Relaxed structures: P63/mmc Zr(0001) on F-43m BeTe(110)

10 cells of Zr(0001) on 4 of BeTe(110), with [1-100] along [001]; the film is strained by +0.7% and −1.3% in the plane and +0.2% along its normal. The learned potential PET-MAD placed the film on the substrate, for up to three pairs of terminations. DFT then relaxed up to 6 Å on each side of the interface, with the rest of the substrate held and the rest of the film rigid, and the same atoms of each slab alone.

The strained slab of P63/mmc Zr(0001) alone (Zr50), relaxed in r2SCAN+rVV10:
50
Lattice="0 5.6448 0 -15.966 0 0 0 0 24" pbc="T T F"
Zr -14.755 2.374 6.957
Zr -11.561 2.371 6.957
Zr -8.366 2.372 6.958
Zr -5.175 2.369 6.958
Zr -1.977 2.369 6.958
Zr -13.154 5.193 6.959
Zr -9.965 5.195 6.959
Zr -6.767 5.193 6.958
Zr -3.576 5.195 6.958
Zr -0.387 5.192 6.959
Zr -14.765 0.535 9.376
Zr -11.573 0.535 9.375
Zr -8.38 0.535 9.375
Zr -5.186 0.536 9.373
Zr -1.993 0.535 9.373
Zr -13.169 3.358 9.372
Zr -9.977 3.358 9.373
Zr -6.783 3.359 9.373
Zr -3.589 3.358 9.373
Zr -0.395 3.358 9.372
Zr -14.761 2.352 12.001
Zr -11.568 2.352 12.001
Zr -8.375 2.352 12.001
Zr -5.182 2.352 12.001
Zr -1.989 2.352 12.001
Zr -13.165 5.174 12.001
Zr -9.972 5.174 12.001
Zr -6.778 5.174 12.001
Zr -3.585 5.174 12.001
Zr -0.392 5.174 12.001
Zr -14.76 0.509 14.611
Zr -11.567 0.509 14.611
Zr -8.373 0.509 14.611
Zr -5.18 0.509 14.611
Zr -1.987 0.509 14.611
Zr -13.163 3.331 14.611
Zr -9.97 3.331 14.611
Zr -6.777 3.331 14.611
Zr -3.584 3.331 14.611
Zr -0.391 3.331 14.611
Zr -14.774 2.356 17.042
Zr -11.581 2.356 17.042
Zr -8.388 2.356 17.042
Zr -5.195 2.356 17.042
Zr -2.001 2.356 17.042
Zr -13.178 5.179 17.042
Zr -9.984 5.179 17.042
Zr -6.791 5.179 17.042
Zr -3.598 5.179 17.042
Zr -0.405 5.179 17.042
